Relaxed structures: W(110) on Al-ended Nb2AlC(0001) (211 MAX structure)

The metal film is strained to fit the substrate, and the learned potential PET-MAD placed it. DFT then relaxed the substrate's upper half and the film's two nearest planes, with the rest of the film rigid.

The substrate's slab alone (10 Al, 10 C and 20 Nb atoms), relaxed in r2SCAN+rVV10:
40
Lattice="0 5.3676 0 -7.7474 2.6838 0 0 0 31.679" pbc="T T F"
Nb -3.098 1.791 5.5
Nb -7.746 4.475 5.5
Nb -4.647 4.475 5.5
Nb -1.548 4.475 5.5
Nb -6.196 7.158 5.5
C -7.746 2.686 6.677
C -4.647 2.686 6.677
C -1.548 2.686 6.677
C -6.197 5.369 6.677
C -3.098 5.369 6.677
Nb -1.549 0.896 7.939
Nb -6.197 3.58 7.939
Nb -3.099 3.58 7.939
Nb 0 3.58 7.939
Nb -4.648 6.264 7.939
Al -3.099 1.789 10.19
Al 0 1.789 10.19
Al -4.648 4.473 10.19
Al -1.549 4.473 10.19
Al -6.198 7.157 10.19
Nb -1.551 0.893 12.419
Nb -6.196 3.578 12.418
Nb -3.099 3.579 12.42
Nb -0.002 3.581 12.417
Nb -4.649 6.261 12.42
C -4.647 2.684 13.667
C -1.551 2.688 13.663
C -6.194 5.372 13.662
C -3.098 5.364 13.667
C -0.002 5.366 13.665
Nb -3.097 1.786 14.909
Nb -7.743 4.481 14.896
Nb -4.647 4.474 14.923
Nb -1.552 4.473 14.928
Nb -6.201 7.16 14.917
Al -1.479 0.923 17.114
Al -3.11 3.515 17.13
Al -6.211 3.607 17.127
Al -0.006 3.57 17.119
Al -4.651 6.284 17.12

The substrate's slab alone (10 Al, 10 C and 20 Nb atoms), relaxed in r2SCAN+rVV10:
40
Lattice="0 5.3676 0 -7.7474 2.6838 0 0 0 31.679" pbc="T T F"
Nb -3.098 1.791 5.5
Nb -7.746 4.475 5.5
Nb -4.647 4.475 5.5
Nb -1.548 4.475 5.5
Nb -6.196 7.158 5.5
C -7.746 2.686 6.677
C -4.647 2.686 6.677
C -1.548 2.686 6.677
C -6.197 5.369 6.677
C -3.098 5.369 6.677
Nb -1.549 0.896 7.939
Nb -6.197 3.58 7.939
Nb -3.099 3.58 7.939
Nb 0 3.58 7.939
Nb -4.648 6.264 7.939
Al -3.099 1.789 10.19
Al 0 1.789 10.19
Al -4.648 4.473 10.19
Al -1.549 4.473 10.19
Al -6.198 7.157 10.19
Nb -1.549 0.895 12.423
Nb -6.198 3.578 12.423
Nb -3.099 3.578 12.423
Nb 0 3.578 12.423
Nb -4.648 6.262 12.423
C -7.746 2.683 13.669
C -4.647 2.683 13.669
C -1.548 2.683 13.669
C -6.197 5.367 13.669
C -3.098 5.367 13.669
Nb -3.096 1.788 14.922
Nb -7.745 4.472 14.922
Nb -4.646 4.472 14.922
Nb -1.547 4.472 14.922
Nb -6.195 7.156 14.922
Al -1.549 0.894 17.129
Al -6.198 3.578 17.129
Al -3.099 3.578 17.129
Al 0 3.578 17.129
Al -4.648 6.262 17.129

The strained film alone (24 W atoms), relaxed in r2SCAN+rVV10:
24
Lattice="0 5.3676 0 -7.7474 2.6838 0 0 0 31.679" pbc="T T F"
W -1.146 0.831 19.413
W -3.729 2.62 19.413
W -1.146 3.515 19.413
W -6.311 4.409 19.413
W -3.729 5.304 19.413
W -6.311 7.093 19.413
W -2.434 1.723 21.596
W -5.016 3.512 21.596
W -2.434 4.407 21.596
W -7.599 5.302 21.596
W -5.016 6.196 21.596
W -7.599 7.985 21.596
W -1.143 0.828 23.863
W -3.725 2.617 23.863
W -1.143 3.512 23.863
W -6.308 4.407 23.863
W -3.725 5.301 23.863
W -6.308 7.09 23.863
W -2.434 1.723 26.098
W -5.016 3.512 26.098
W -2.434 4.407 26.098
W -7.599 5.301 26.098
W -5.016 6.196 26.098
W -7.599 7.985 26.098
